Relaxed crystal structures

CsCuCrF6 (Imma), relaxed in r2SCAN+U:
{"group": "Imma", "cell": {"a": 7.065, "b": 7.379, "c": 10.551}, "sites": [["Cs", "4e", 0, 0.25, 0.6197], ["Cu", "4c", 0.25, 0.25, 0.25], ["Cr", "4a", 0, 0, 0], ["F", "4e", 0, 0.25, 0.3137], ["F", "4e", 0, 0.25, 0.9434], ["F", "16j", 0.1927, 0.0456, 0.1211]]}

CrF4 (P42/mnm), relaxed in r2SCAN+U:
{"group": "P4_2/mnm", "cell": {"a": 8.209, "c": 3.787}, "sites": [["Cr", "4f", 0.1344, 0.1344, 0], ["F", "4g", 0.0994, 0.9006, 0], ["F", "4g", 0.6271, 0.3729, 0], ["F", "8i", 0.3397, 0.1081, 0]]}

CuCrF6 (P2/c), relaxed in r2SCAN+U:
{"group": "P2/c", "cell": {"a": 5.193, "b": 4.837, "c": 7.129, "beta": 95.71}, "sites": [["Cu", "2a", 0, 0, 0], ["Cr", "2b", 0.5, 0.5, 0], ["F", "2e", 0, 0.8704, 0.25], ["F", "2f", 0.5, 0.6354, 0.25], ["F", "4g", 0.3236, 0.1824, 0.069], ["F", "4g", 0.1822, 0.6762, 0.932]]}

CuCrF6 (P2221), relaxed in r2SCAN+U:
{"group": "P222_1", "cell": {"a": 4.689, "b": 8.127, "c": 4.44}, "sites": [["Cu", "2c", 0, 0.3337, 0.25], ["Cr", "2d", 0.5, 0.8295, 0.25], ["F", "2a", 0.3456, 0, 0], ["F", "2b", 0.8454, 0.5, 0], ["F", "4e", 0.8293, 0.1694, -0.0019], ["F", "4e", 0.3347, 0.6688, 0.0018]]}

CuCrF5 (C2/c), relaxed in r2SCAN+U:
{"group": "C2/c", "cell": {"a": 7.801, "b": 7.221, "c": 7.375, "beta": 125.44}, "sites": [["Cr", "4a", 0, 0, 0], ["Cu", "4b", 0, 0.5, 0], ["F", "4e", 0, 0.0708, 0.25], ["F", "8f", 0.2986, 0.9687, 0.1851], ["F", "8f", 0.0348, 0.2516, 0.9567]]}

CuCrF6 (P2/c), relaxed in PBE+U:
{"group": "P2/c", "cell": {"a": 5.291, "b": 5.014, "c": 7.311, "beta": 94.47}, "sites": [["Cu", "2a", 0, 0, 0], ["Cr", "2b", 0.5, 0.5, 0], ["F", "2e", 0, 0.8859, 0.25], ["F", "2f", 0.5, 0.6214, 0.25], ["F", "4g", 0.3218, 0.1905, 0.0621], ["F", "4g", 0.19, 0.678, 0.939]]}
